Relaxed structures from a DFT study of Hf on S's site in free-standing monolayer 2H-WS2

They can include metastable forms and reference structures, such as a clean host or a free molecule. Learned potentials proposed many of the starting structures, and made any amorphous part.

A slab (HfS71W36, charge -2, net moment 2 μB), relaxed in r2SCAN+rVV10:
108
Lattice="19.0199 0 0 -9.5099 16.4717 0 0 0 19" pbc="T T F"
S 0 1.836 7.672
S 3.233 1.788 7.759
S 15.785 1.784 7.757
S 1.591 4.646 7.752
S -1.582 4.657 7.755
S -7.906 15.544 7.808
S 7.911 15.542 7.807
S 6.353 1.835 7.879
S 9.51 1.832 7.902
S 12.668 1.833 7.879
S 4.757 4.591 7.869
S 7.929 4.579 7.903
S 11.092 4.58 7.904
S 14.258 4.586 7.859
S -3.181 7.333 7.883
S 3.184 7.331 7.888
S 6.346 7.328 7.911
S 9.51 7.327 7.917
S 12.676 7.327 7.908
S 0.002 7.36 7.861
S -4.759 10.071 7.911
S -1.585 10.073 7.902
S 1.589 10.075 7.904
S 4.76 10.069 7.912
S 7.926 10.069 7.917
S 11.095 10.069 7.915
S -6.344 12.807 7.894
S -3.163 12.804 7.903
S 0.001 12.812 7.907
S 3.166 12.803 7.905
S 6.345 12.807 7.897
S 9.509 12.811 7.892
S -4.728 15.536 7.863
S 4.729 15.536 7.864
S -1.576 15.553 7.898
S 1.58 15.552 7.897
W -1.587 2.756 9.213
W 1.582 2.754 9.223
W 0 0.074 9.314
W 3.16 -0.001 9.368
W 6.337 0.005 9.439
W 12.683 0.004 9.439
W 4.728 2.742 9.402
W 14.292 2.746 9.399
W -3.154 5.471 9.399
W 0.015 5.471 9.359
W 3.136 5.472 9.406
W -1.587 8.229 9.443
W 1.589 8.229 9.445
W -4.759 13.728 9.447
W 4.759 13.728 9.449
W -7.93 13.76 9.429
W 7.931 13.762 9.43
W 6.358 16.468 9.37
W 9.514 0 9.461
W 7.92 2.747 9.458
W 11.1 2.745 9.457
W 6.338 5.487 9.455
W 9.509 5.492 9.47
W 12.692 5.485 9.453
W -4.752 8.236 9.463
W 4.755 8.236 9.467
W 7.927 8.239 9.477
W 11.096 8.24 9.476
W -6.343 10.991 9.47
W -3.166 10.978 9.468
W -0.001 10.982 9.467
W 3.174 10.979 9.47
W 6.34 10.989 9.473
W 9.512 10.991 9.469
W -1.584 13.728 9.464
W 1.586 13.728 9.465
S 3.05 1.827 10.908
S 15.975 1.828 10.907
S -1.502 4.458 10.945
S -7.973 15.668 10.945
S 7.98 15.671 10.95
S 6.3 1.838 10.992
S 9.51 1.833 11.019
S 12.723 1.838 10.991
S 1.501 4.448 10.958
S 4.716 4.558 10.98
S 7.914 4.571 11.023
S 11.109 4.572 11.02
S 14.301 4.555 10.983
S -3.154 7.28 10.995
S 0 7.275 10.973
S 3.155 7.283 11.002
S 6.334 7.311 11.026
S 9.512 7.32 11.036
S 12.69 7.31 11.023
S -1.583 10.048 11.02
S -4.754 10.067 11.028
S 1.584 10.051 11.021
S 4.755 10.066 11.033
S 7.928 10.077 11.033
S 11.095 10.078 11.033
S -6.357 12.845 11.01
S -3.177 12.818 11.02
S 0 12.814 11.028
S 3.178 12.818 11.022
S 6.359 12.846 11.012
S 9.51 12.856 11.001
S -4.786 15.58 10.975
S -1.595 15.566 11.015
S 1.598 15.566 11.017
S 4.787 15.581 10.976
Hf -0.021 2.141 11.328

A slab (HfS71W36, charge -2), relaxed in r2SCAN+rVV10:
108
Lattice="19.0199 0 0 -9.5099 16.4717 0 0 0 19" pbc="T T F"
S 0.019 1.834 7.685
S 7.845 15.513 7.705
S 3.188 1.829 7.755
S 6.417 1.825 7.787
S 15.826 1.824 7.78
S -1.584 4.611 7.776
S 1.581 4.602 7.763
S 4.778 4.572 7.792
S 3.179 7.316 7.83
S 6.35 7.324 7.842
S -0.001 7.357 7.823
S 4.755 10.063 7.848
S 6.334 12.794 7.831
S 9.51 12.8 7.811
S 4.724 15.545 7.823
S -7.796 15.553 7.78
S 9.54 1.833 7.864
S 12.691 1.841 7.865
S 7.949 4.582 7.853
S 11.111 4.578 7.876
S 14.27 4.576 7.862
S -3.172 7.326 7.862
S 9.525 7.323 7.869
S 12.691 7.324 7.881
S -4.748 10.074 7.881
S -1.591 10.089 7.868
S 1.586 10.076 7.852
S 7.927 10.058 7.851
S 11.108 10.068 7.869
S -6.317 12.815 7.858
S -3.175 12.836 7.883
S 0.002 12.815 7.869
S 3.163 12.807 7.851
S -4.759 15.585 7.88
S -1.568 15.552 7.859
S 1.585 15.557 7.861
W 9.502 16.431 9.174
W 15.854 0.004 9.331
W -1.539 2.719 9.281
W 1.573 2.719 9.305
W 4.796 2.672 9.266
W -0.003 5.495 9.339
W 6.369 0.044 9.396
W 9.519 0 9.427
W 12.687 0.001 9.414
W 3.154 0.154 9.437
W 7.939 2.746 9.406
W 11.113 2.745 9.436
W 14.301 2.739 9.409
W -3.145 5.475 9.401
W 3.164 5.456 9.361
W 6.338 5.487 9.385
W 9.521 5.494 9.429
W 12.696 5.489 9.437
W -4.743 8.238 9.439
W -1.579 8.244 9.411
W 1.595 8.234 9.396
W 4.759 8.228 9.403
W 7.925 8.233 9.42
W 11.102 8.241 9.436
W -6.336 10.998 9.434
W -3.167 11.001 9.44
W 0.007 10.985 9.427
W 3.174 10.98 9.414
W 6.341 10.979 9.408
W 9.503 10.99 9.408
W -1.576 13.734 9.436
W 1.592 13.729 9.425
W 4.759 13.724 9.396
W 7.931 13.743 9.358
W 11.078 13.721 9.367
W -4.766 13.753 9.437
S 15.98 1.808 10.929
S -1.511 4.493 10.912
S 1.539 4.536 10.889
S 4.726 4.47 10.89
S 0.013 7.3 10.94
S 3.171 7.276 10.944
S 6.361 12.832 10.949
S 9.495 12.835 10.948
S -7.998 15.622 10.901
S 4.791 15.565 10.939
S 7.97 15.647 10.884
S 6.295 1.848 10.958
S 9.512 1.832 10.99
S 12.72 1.827 10.983
S 7.912 4.578 10.966
S 11.105 4.576 10.997
S 14.303 4.563 10.978
S -3.142 7.301 10.979
S 6.328 7.3 10.97
S 9.509 7.325 10.991
S 12.691 7.323 10.999
S -4.752 10.077 10.999
S -1.577 10.067 10.988
S 1.596 10.052 10.976
S 4.759 10.057 10.971
S 7.923 10.071 10.975
S 11.088 10.084 10.986
S -3.176 12.84 10.999
S 0.013 12.813 10.994
S 3.187 12.812 10.975
S -6.369 12.852 10.976
S -4.771 15.635 10.972
S -1.589 15.577 10.983
S 1.599 15.56 10.987
Hf 0.068 1.5 11.315
S 2.581 1.77 11.299

A slab (HfS71W36, charge -2, net moment 2 μB), relaxed in r2SCAN+rVV10:
108
Lattice="19.0199 0 0 -9.5099 16.4717 0 0 0 19" pbc="T T F"
S -0.001 1.827 7.672
S 15.79 1.798 7.749
S 3.193 1.824 7.806
S 1.591 4.596 7.807
S -1.575 4.651 7.759
S -7.848 15.522 7.755
S 7.859 15.517 7.753
S 6.345 1.836 7.894
S 9.509 1.832 7.908
S 12.668 1.837 7.884
S 4.759 4.574 7.89
S 7.926 4.574 7.914
S 11.09 4.576 7.907
S 14.254 4.569 7.866
S -3.177 7.328 7.877
S 3.179 7.318 7.892
S 6.341 7.318 7.912
S 9.508 7.317 7.913
S 12.678 7.322 7.9
S 0.008 7.353 7.861
S -4.752 10.064 7.9
S -1.582 10.074 7.895
S 1.592 10.074 7.901
S 4.757 10.059 7.908
S 7.926 10.059 7.906
S 11.096 10.061 7.901
S -6.332 12.798 7.876
S -3.159 12.808 7.894
S 0.003 12.81 7.904
S 3.169 12.807 7.898
S 6.339 12.795 7.881
S 9.508 12.799 7.857
S -4.721 15.544 7.862
S 4.724 15.538 7.858
S -1.571 15.556 7.901
S 1.58 15.554 7.9
W 17.43 2.738 9.221
W 9.505 16.463 9.212
W 1.525 2.708 9.314
W 3.169 0.016 9.368
W 6.34 0.001 9.446
W 12.687 0.007 9.441
W 15.865 0.021 9.356
W 4.725 2.732 9.428
W 14.301 2.723 9.402
W -3.15 5.468 9.4
W 0.012 5.481 9.368
W 3.147 5.468 9.427
W -1.584 8.23 9.437
W 1.59 8.231 9.445
W -7.935 13.748 9.397
W -4.755 13.726 9.437
W 4.766 13.727 9.44
W 7.938 13.749 9.397
W 9.515 0.003 9.466
W 7.922 2.741 9.469
W 11.098 2.744 9.464
W 6.335 5.487 9.466
W 9.51 5.49 9.474
W 12.688 5.49 9.452
W -4.75 8.23 9.455
W 4.752 8.227 9.467
W 7.925 8.233 9.473
W 11.097 8.233 9.467
W -6.338 10.985 9.455
W -3.167 10.983 9.458
W 0.002 10.98 9.462
W 3.175 10.984 9.465
W 6.342 10.983 9.461
W 9.514 10.993 9.45
W -1.583 13.725 9.462
W 1.589 13.724 9.463
S 3.05 1.819 10.948
S -1.519 4.473 10.906
S 1.517 4.476 10.945
S -7.981 15.664 10.905
S 7.99 15.687 10.945
S 6.306 1.828 11.009
S 9.514 1.829 11.029
S 12.723 1.835 10.999
S 16.006 1.819 10.957
S 14.302 4.549 10.977
S 4.721 4.552 10.999
S 7.918 4.571 11.03
S 11.11 4.574 11.023
S -3.153 7.281 10.99
S -0.001 7.282 10.973
S 3.153 7.289 11.008
S 6.334 7.314 11.03
S 9.513 7.321 11.033
S 12.693 7.313 11.02
S -4.753 10.064 11.016
S -1.584 10.052 11.013
S 1.587 10.056 11.018
S 4.758 10.065 11.025
S 7.933 10.079 11.02
S 11.095 10.079 11.017
S -6.364 12.843 10.989
S -3.18 12.817 11.014
S 0.002 12.809 11.025
S 3.188 12.821 11.017
S 6.371 12.844 10.993
S 9.513 12.851 10.98
S -4.788 15.571 10.974
S -1.59 15.56 11.019
S 1.602 15.562 11.017
S 4.798 15.579 10.969
Hf -0.262 1.654 11.328

A slab (HfS71W36, charge -2), relaxed in HSE06:
108
Lattice="18.9535 0 0 -9.4768 16.4142 0 0 0 19" pbc="T T F"
S -0.005 1.82 7.657
S 15.734 1.777 7.734
S -1.575 4.63 7.737
S -7.835 15.47 7.737
S 7.831 15.472 7.732
S 3.191 1.81 7.771
S 12.617 1.826 7.848
S 1.584 4.593 7.773
S 14.203 4.554 7.839
S 0.003 7.329 7.836
S 6.312 12.746 7.848
S 9.463 12.758 7.841
S -4.707 15.487 7.834
S 4.71 15.484 7.841
S 6.324 1.829 7.863
S 9.475 1.824 7.877
S 4.744 4.563 7.852
S 7.898 4.561 7.882
S 11.055 4.563 7.879
S -3.168 7.297 7.86
S 3.168 7.297 7.866
S 6.32 7.295 7.882
S 9.475 7.293 7.883
S 12.633 7.3 7.874
S -4.737 10.031 7.875
S -1.58 10.037 7.872
S 1.583 10.04 7.875
S 4.738 10.028 7.879
S 7.9 10.026 7.88
S 11.06 10.025 7.873
S -6.321 12.756 7.859
S -3.153 12.761 7.871
S -0.004 12.763 7.876
S 3.153 12.766 7.874
S -1.568 15.499 7.873
S 1.578 15.496 7.874
W 17.367 2.728 9.204
W 9.467 16.412 9.206
W 3.156 0.01 9.337
W 1.534 2.709 9.26
W 0.008 5.462 9.338
W 6.317 -0.001 9.413
W 12.64 0.015 9.41
W 15.837 0.018 9.356
W 4.71 2.732 9.39
W 7.894 2.733 9.434
W 11.061 2.734 9.428
W 14.234 2.709 9.357
W -3.139 5.437 9.378
W 3.142 5.447 9.392
W 6.31 5.466 9.432
W 9.478 5.472 9.44
W 12.646 5.476 9.42
W -4.739 8.208 9.429
W -1.58 8.201 9.411
W 1.579 8.205 9.416
W 4.736 8.205 9.436
W 7.899 8.206 9.441
W 11.055 8.206 9.439
W -6.317 10.941 9.429
W -3.159 10.941 9.433
W 0 10.942 9.435
W 3.161 10.946 9.436
W 6.319 10.945 9.43
W 9.486 10.947 9.42
W -7.917 13.711 9.378
W -4.743 13.679 9.41
W -1.58 13.677 9.434
W 1.572 13.673 9.435
W 4.755 13.671 9.41
W 7.877 13.711 9.357
W 0.005 16.412 9.434
S 3.039 1.817 10.903
S -1.507 4.452 10.886
S 1.514 4.456 10.904
S 14.248 4.52 10.947
S -0.001 7.255 10.942
S 9.456 12.815 10.944
S -4.772 15.52 10.94
S 4.777 15.523 10.941
S -7.952 15.616 10.884
S 6.282 1.825 10.968
S 9.48 1.822 10.991
S 12.676 1.831 10.966
S 15.992 1.806 10.964
S 4.707 4.54 10.965
S 7.89 4.555 10.993
S 11.073 4.558 10.984
S -3.146 7.252 10.959
S 3.143 7.262 10.97
S 6.312 7.289 10.994
S 9.477 7.294 11.001
S 12.645 7.288 10.991
S -4.738 10.03 10.991
S -1.581 10.016 10.985
S 1.58 10.021 10.986
S 4.739 10.034 10.994
S 7.906 10.044 10.985
S 11.055 10.042 10.991
S -6.348 12.799 10.958
S -3.172 12.772 10.984
S -0.006 12.763 10.999
S 3.173 12.778 10.982
S 6.344 12.796 10.969
S -1.587 15.507 10.985
S 1.597 15.508 10.982
S 7.987 15.696 10.976
Hf -0.265 1.677 11.343

A slab (HfS71W36, charge +1, net moment 1 μB), relaxed in HSE06:
108
Lattice="18.9535 0 0 -9.4768 16.4142 0 0 0 19" pbc="T T F"
S 0.002 1.824 7.682
S 3.168 1.835 7.815
S 15.74 1.8 7.777
S -1.578 4.647 7.754
S 1.594 4.563 7.813
S -7.819 15.459 7.754
S 7.847 15.466 7.774
S 6.32 1.835 7.885
S 9.477 1.832 7.9
S 12.633 1.839 7.883
S 4.743 4.561 7.885
S 7.896 4.562 7.902
S 11.05 4.563 7.896
S 14.201 4.565 7.861
S -3.166 7.312 7.864
S 0.013 7.33 7.851
S 3.17 7.291 7.884
S 6.32 7.292 7.902
S 9.474 7.293 7.901
S 12.632 7.298 7.887
S -4.735 10.033 7.882
S -1.572 10.045 7.876
S 1.594 10.041 7.885
S 4.746 10.027 7.898
S 7.897 10.023 7.895
S 11.058 10.025 7.887
S -6.306 12.752 7.864
S -3.143 12.767 7.876
S 0.013 12.774 7.888
S 3.168 12.767 7.89
S 6.329 12.756 7.881
S 9.476 12.75 7.859
S -4.702 15.497 7.852
S -1.564 15.51 7.887
S 1.584 15.51 7.891
S 4.724 15.494 7.863
W -1.575 2.764 9.222
W -9.452 16.4 9.219
W 1.511 2.698 9.323
W 3.153 0.001 9.363
W 6.321 0.006 9.434
W 12.65 0.011 9.44
W 15.812 0.009 9.365
W 4.714 2.733 9.428
W 14.241 2.748 9.413
W -3.149 5.465 9.397
W -0.002 5.466 9.362
W 3.145 5.452 9.427
W 12.64 5.474 9.443
W -4.734 8.208 9.439
W -1.575 8.211 9.421
W 1.586 8.207 9.433
W -6.314 10.945 9.439
W -3.153 10.946 9.438
W 0.008 10.947 9.442
W 9.481 10.944 9.442
W -7.898 13.689 9.396
W -4.733 13.681 9.422
W -1.572 13.684 9.443
W 1.591 13.685 9.449
W 4.755 13.685 9.438
W 7.921 13.693 9.41
W 9.484 0.006 9.453
W 7.891 2.738 9.458
W 11.063 2.741 9.456
W 6.312 5.468 9.458
W 9.477 5.472 9.461
W 4.738 8.201 9.456
W 7.898 8.206 9.46
W 11.058 8.208 9.452
W 3.168 10.946 9.452
W 6.326 10.944 9.454
S 3.057 1.804 10.936
S -1.525 4.49 10.907
S 1.511 4.484 10.935
S -7.932 15.584 10.907
S 6.29 1.823 10.999
S 9.479 1.828 11.014
S 12.672 1.837 10.993
S 15.909 1.825 10.958
S 4.712 4.545 10.998
S 7.892 4.558 11.019
S 11.067 4.563 11.013
S 14.243 4.563 10.977
S -3.142 7.277 10.977
S 0 7.269 10.96
S 3.144 7.272 10.998
S 6.314 7.291 11.018
S 9.481 7.298 11.018
S 12.646 7.297 11.004
S -4.732 10.034 10.997
S -1.574 10.026 10.993
S 1.583 10.027 11.001
S 4.743 10.031 11.012
S 7.906 10.038 11.012
S 11.063 10.039 11.003
S -6.326 12.79 10.977
S -3.161 12.774 10.993
S 0.007 12.77 11.003
S 3.177 12.777 11.005
S 6.347 12.79 10.991
S 9.493 12.787 10.976
S -4.762 15.515 10.961
S -1.582 15.507 11.002
S 1.597 15.512 11.006
S 4.779 15.525 10.971
S 7.954 15.597 10.956
Hf -0.439 1.562 11.318

A slab (HfS71W36), relaxed in HSE06:
108
Lattice="18.9535 0 0 -9.4768 16.4142 0 0 0 19" pbc="T T F"
S -0.002 1.822 7.705
S 3.218 1.791 7.818
S 15.729 1.791 7.815
S -1.586 4.628 7.816
S 1.582 4.627 7.818
S -7.842 15.462 7.817
S 7.838 15.462 7.816
S 6.328 1.828 7.931
S 12.621 1.828 7.93
S 4.746 4.564 7.921
S 14.203 4.564 7.92
S -3.172 7.301 7.932
S -0.002 7.335 7.904
S 3.168 7.301 7.932
S -1.585 10.039 7.943
S 1.581 10.039 7.943
S -6.319 12.752 7.931
S -3.154 12.757 7.943
S -0.002 12.765 7.948
S 3.15 12.757 7.942
S 6.314 12.751 7.931
S 9.475 12.753 7.92
S -4.705 15.48 7.904
S -1.572 15.498 7.942
S 1.567 15.498 7.942
S 4.7 15.48 7.903
S 9.474 1.826 7.953
S 7.899 4.56 7.955
S 11.05 4.56 7.955
S 6.32 7.296 7.955
S 9.475 7.294 7.963
S 12.63 7.296 7.955
S -4.744 10.027 7.954
S 4.739 10.027 7.954
S 7.895 10.025 7.955
S 11.054 10.025 7.955
W -0.003 0.013 9.281
W -1.57 2.727 9.279
W 1.564 2.727 9.283
W 3.155 -0.001 9.401
W 15.794 -0.001 9.399
W -0.002 5.468 9.4
W 6.315 0 9.485
W 9.474 -0.001 9.507
W 12.634 0 9.484
W 4.714 2.73 9.458
W 7.89 2.734 9.508
W 11.059 2.734 9.508
W 14.235 2.73 9.457
W -3.147 5.452 9.458
W 3.143 5.452 9.458
W 6.31 5.467 9.504
W 9.475 5.469 9.518
W 12.639 5.467 9.504
W -1.583 8.204 9.485
W 1.578 8.204 9.485
W 4.734 8.201 9.509
W 7.895 8.206 9.518
W 11.055 8.206 9.518
W 14.216 8.201 9.509
W -3.162 10.941 9.507
W -0.002 10.94 9.505
W 3.157 10.941 9.507
W 6.318 10.945 9.508
W 9.475 10.948 9.504
W 12.631 10.946 9.509
W -7.907 13.698 9.458
W -4.742 13.677 9.485
W -1.582 13.677 9.504
W 1.578 13.677 9.504
W 4.737 13.676 9.484
W 7.903 13.698 9.458
S 3.039 1.81 10.962
S 6.28 1.823 11.042
S 12.669 1.823 11.041
S 15.911 1.811 10.961
S -1.513 4.46 10.962
S 1.508 4.461 10.963
S 4.706 4.54 11.032
S 14.244 4.54 11.031
S -3.144 7.261 11.042
S -0.002 7.257 11.012
S 3.14 7.262 11.042
S -6.339 12.796 11.042
S 6.334 12.796 11.041
S 9.474 12.801 11.031
S -4.772 15.519 11.012
S 4.768 15.519 11.011
S -7.949 15.609 10.962
S 7.944 15.609 10.962
S 9.475 1.822 11.066
S 7.885 4.554 11.069
S 11.064 4.554 11.069
S 6.307 7.287 11.069
S 9.475 7.294 11.078
S 12.642 7.287 11.069
S -4.741 10.029 11.066
S -1.581 10.018 11.059
S 1.576 10.018 11.059
S 4.736 10.029 11.066
S 7.897 10.04 11.069
S 11.052 10.04 11.069
S -3.17 12.771 11.059
S -0.002 12.765 11.063
S 3.166 12.771 11.058
S -1.592 15.505 11.058
S 1.587 15.505 11.058
Hf -0.007 1.824 11.295

A slab (HfS71W36), relaxed in HSE06:
108
Lattice="18.9535 0 0 -9.4768 16.4142 0 0 0 19" pbc="T T F"
S 0 1.829 7.705
S 3.222 1.798 7.817
S 15.732 1.799 7.817
S -1.584 4.634 7.817
S 1.584 4.634 7.817
S -7.839 15.469 7.817
S 7.84 15.47 7.817
S 6.331 1.835 7.931
S 12.623 1.835 7.931
S 4.749 4.571 7.92
S 14.205 4.571 7.92
S -3.17 7.308 7.931
S 0 7.342 7.903
S 3.17 7.308 7.931
S -1.583 10.046 7.942
S 1.583 10.046 7.942
S -6.316 12.759 7.931
S -3.152 12.764 7.942
S 0 12.772 7.948
S 3.152 12.764 7.942
S 6.317 12.759 7.931
S 9.477 12.761 7.92
S -4.702 15.487 7.903
S -1.569 15.506 7.942
S 1.569 15.506 7.942
S 4.703 15.487 7.903
S 9.477 1.833 7.953
S 7.901 4.567 7.954
S 11.053 4.567 7.954
S 6.322 7.303 7.954
S 9.477 7.301 7.962
S 12.632 7.303 7.955
S -4.741 10.035 7.953
S 4.742 10.035 7.953
S 7.898 10.032 7.954
S 11.056 10.032 7.955
W 0 0.02 9.281
W -1.567 2.734 9.281
W 1.568 2.734 9.281
W 3.158 0.006 9.4
W 15.796 0.007 9.4
W 0 5.475 9.4
W 6.318 0.007 9.485
W 9.477 0.006 9.507
W 12.636 0.007 9.485
W 4.717 2.738 9.458
W 7.893 2.741 9.508
W 11.061 2.741 9.508
W 14.237 2.738 9.458
W -3.145 5.46 9.458
W 3.145 5.46 9.458
W 6.312 5.474 9.504
W 9.477 5.476 9.518
W 12.642 5.474 9.504
W -4.736 8.208 9.508
W -1.58 8.211 9.485
W 1.581 8.211 9.485
W 4.736 8.208 9.508
W 7.897 8.213 9.518
W 11.057 8.213 9.518
W -3.159 10.948 9.507
W 0 10.947 9.504
W 3.16 10.948 9.507
W -6.32 10.953 9.508
W 6.321 10.953 9.508
W 9.477 10.955 9.504
W -7.905 13.705 9.458
W -4.74 13.684 9.485
W -1.58 13.684 9.504
W 1.58 13.684 9.504
W 4.74 13.684 9.484
W 7.905 13.705 9.458
S 3.041 1.818 10.962
S 6.282 1.83 11.041
S 12.672 1.83 11.041
S 15.913 1.818 10.962
S -1.51 4.468 10.962
S 1.511 4.468 10.962
S 4.708 4.547 11.031
S 14.246 4.547 11.031
S -3.142 7.269 11.041
S 0 7.264 11.012
S 3.142 7.269 11.041
S -6.337 12.803 11.042
S 6.337 12.803 11.041
S 9.477 12.808 11.031
S -4.77 15.526 11.012
S 4.77 15.526 11.011
S -7.946 15.616 10.962
S 7.947 15.617 10.962
S 9.477 1.829 11.066
S 7.887 4.561 11.069
S 11.067 4.561 11.069
S 6.31 7.294 11.069
S 9.477 7.301 11.077
S 12.644 7.294 11.069
S -4.738 10.036 11.066
S -1.578 10.025 11.058
S 1.579 10.025 11.058
S 4.739 10.036 11.066
S 7.899 10.047 11.069
S 11.055 10.047 11.069
S -3.168 12.778 11.058
S 0 12.772 11.062
S 3.168 12.778 11.058
S -1.589 15.512 11.058
S 1.59 15.512 11.058
Hf 0.001 1.831 11.295

A slab (HfS71W36, charge -1, net moment 1 μB), relaxed in HSE06:
108
Lattice="18.9535 0 0 -9.4768 16.4142 0 0 0 19" pbc="T T F"
S 0 1.825 7.707
S 3.22 1.797 7.826
S 15.732 1.796 7.825
S -1.582 4.63 7.826
S 1.584 4.626 7.827
S -7.834 15.463 7.823
S 7.836 15.461 7.822
S 6.33 1.831 7.948
S 12.623 1.83 7.947
S 4.748 4.564 7.94
S 14.203 4.564 7.935
S -3.171 7.304 7.946
S 0 7.337 7.917
S 3.171 7.302 7.947
S -6.315 12.751 7.945
S 6.315 12.752 7.946
S 9.475 12.753 7.932
S -4.701 15.481 7.918
S 4.701 15.481 7.918
S 9.476 1.827 7.972
S 7.902 4.562 7.974
S 11.051 4.562 7.974
S 6.322 7.298 7.973
S 9.476 7.294 7.982
S 12.632 7.296 7.972
S -4.742 10.028 7.971
S -1.582 10.04 7.959
S 1.583 10.042 7.96
S 4.74 10.027 7.971
S 7.898 10.025 7.973
S 11.055 10.026 7.972
S -3.152 12.759 7.959
S 0 12.766 7.966
S 3.153 12.758 7.959
S -1.567 15.5 7.961
S 1.569 15.501 7.96
W 0 0.013 9.276
W -1.565 2.727 9.285
W 1.564 2.725 9.29
W 3.159 0.008 9.407
W 15.799 0.004 9.407
W 0.003 5.469 9.409
W 6.317 0.002 9.498
W 9.478 0.002 9.523
W 12.637 0.002 9.498
W 4.712 2.726 9.47
W 7.891 2.736 9.524
W 11.061 2.735 9.524
W 14.24 2.731 9.468
W -3.144 5.453 9.467
W 3.138 5.452 9.47
W 6.314 5.469 9.519
W 9.476 5.47 9.535
W 12.643 5.467 9.518
W -4.736 8.201 9.522
W -1.581 8.204 9.497
W 1.581 8.204 9.498
W 4.736 8.201 9.523
W 7.896 8.207 9.534
W 11.057 8.207 9.534
W -6.321 10.948 9.521
W -3.159 10.943 9.521
W 0 10.941 9.519
W 3.161 10.943 9.522
W 6.319 10.947 9.522
W 9.476 10.952 9.517
W -7.907 13.699 9.465
W -4.742 13.678 9.497
W -1.581 13.678 9.519
W 1.581 13.679 9.519
W 4.741 13.678 9.497
W 7.906 13.7 9.466
S 3.034 1.813 10.972
S 15.92 1.814 10.969
S -1.508 4.459 10.965
S 1.507 4.458 10.969
S 4.703 4.538 11.039
S 14.249 4.539 11.04
S -0.001 7.255 11.02
S -6.339 12.799 11.05
S 9.476 12.806 11.039
S -4.774 15.521 11.019
S 4.774 15.522 11.019
S -7.949 15.617 10.962
S 7.952 15.616 10.964
S 6.279 1.825 11.053
S 9.476 1.824 11.079
S 12.676 1.825 11.052
S 7.887 4.556 11.083
S 11.068 4.556 11.082
S -3.141 7.261 11.051
S 3.141 7.261 11.053
S 6.309 7.289 11.082
S 9.476 7.295 11.09
S 12.645 7.287 11.081
S -4.74 10.03 11.076
S -1.578 10.018 11.069
S 1.579 10.019 11.069
S 4.738 10.03 11.078
S 7.9 10.043 11.08
S 11.053 10.044 11.08
S -3.17 12.774 11.069
S 0 12.766 11.074
S 3.171 12.774 11.069
S 6.339 12.8 11.05
S -1.589 15.507 11.07
S 1.591 15.508 11.07
Hf -0.009 1.798 11.293

A slab (HfS71W36, charge -2, net moment 2 μB), relaxed in HSE06:
108
Lattice="18.9535 0 0 -9.4768 16.4142 0 0 0 19" pbc="T T F"
S 0.002 1.827 7.663
S 15.731 1.781 7.749
S -1.58 4.641 7.745
S 1.586 4.629 7.747
S 3.218 1.785 7.756
S 14.207 4.57 7.85
S 0.002 7.334 7.849
S -7.872 15.486 7.792
S 7.876 15.484 7.79
S 6.33 1.829 7.869
S 9.476 1.827 7.891
S 12.624 1.827 7.867
S 4.742 4.573 7.859
S 7.901 4.564 7.892
S 11.054 4.565 7.892
S -3.17 7.309 7.87
S 3.171 7.306 7.874
S 6.323 7.302 7.897
S 9.477 7.301 7.903
S 12.632 7.301 7.895
S -4.743 10.037 7.897
S -1.581 10.04 7.888
S 1.584 10.041 7.89
S 4.743 10.035 7.898
S 7.898 10.033 7.901
S 11.056 10.034 7.9
S -6.32 12.762 7.879
S -3.152 12.762 7.889
S 0 12.769 7.894
S 3.154 12.76 7.89
S 6.321 12.762 7.881
S 9.476 12.766 7.876
S -4.712 15.485 7.852
S -1.572 15.5 7.885
S 1.574 15.5 7.885
S 4.713 15.484 7.851
W -1.577 2.746 9.201
W 1.571 2.743 9.217
W 0 0.06 9.288
W 0.009 5.455 9.342
W 3.147 0 9.354
W 6.315 0.006 9.423
W 9.479 0.001 9.444
W 12.639 0.005 9.422
W 4.713 2.733 9.389
W 7.892 2.738 9.441
W 11.062 2.736 9.44
W 14.24 2.737 9.385
W -3.145 5.456 9.384
W 3.132 5.456 9.391
W 6.314 5.469 9.439
W 12.646 5.467 9.436
W -4.735 8.207 9.445
W -1.582 8.203 9.424
W 1.583 8.203 9.426
W 4.737 8.207 9.448
W -3.157 10.943 9.449
W -0.001 10.944 9.448
W 9.478 10.952 9.448
W -7.902 13.71 9.409
W -4.742 13.681 9.429
W -1.579 13.682 9.446
W 1.581 13.681 9.447
W 4.742 13.682 9.429
W 7.903 13.711 9.409
W 6.335 16.412 9.352
W 9.476 5.474 9.453
W 7.899 8.211 9.458
W 11.057 8.211 9.457
W 3.162 10.943 9.451
W -6.321 10.953 9.45
W 6.32 10.951 9.452
S 3.041 1.822 10.892
S 15.922 1.824 10.888
S -1.504 4.448 10.915
S 1.503 4.444 10.926
S -0.001 7.252 10.949
S -7.947 15.61 10.922
S 7.951 15.611 10.925
S 6.28 1.832 10.973
S 9.477 1.828 10.997
S 12.677 1.831 10.97
S 4.702 4.543 10.961
S 14.25 4.542 10.961
S 7.887 4.556 11
S 11.07 4.558 10.998
S -3.143 7.259 10.973
S 3.144 7.261 10.979
S 6.312 7.288 11.004
S 9.478 7.296 11.012
S 12.645 7.286 11
S -4.739 10.033 11.004
S -1.578 10.016 10.996
S 1.579 10.018 10.997
S 4.739 10.033 11.007
S 7.9 10.043 11.009
S 11.056 10.043 11.008
S -6.335 12.8 10.986
S -3.166 12.775 10.997
S 0 12.77 11.003
S 3.168 12.774 10.998
S 6.337 12.801 10.986
S 9.476 12.81 10.976
S -4.77 15.525 10.954
S -1.59 15.511 10.994
S 1.593 15.512 10.994
S 4.772 15.528 10.953
Hf -0.031 2.071 11.337
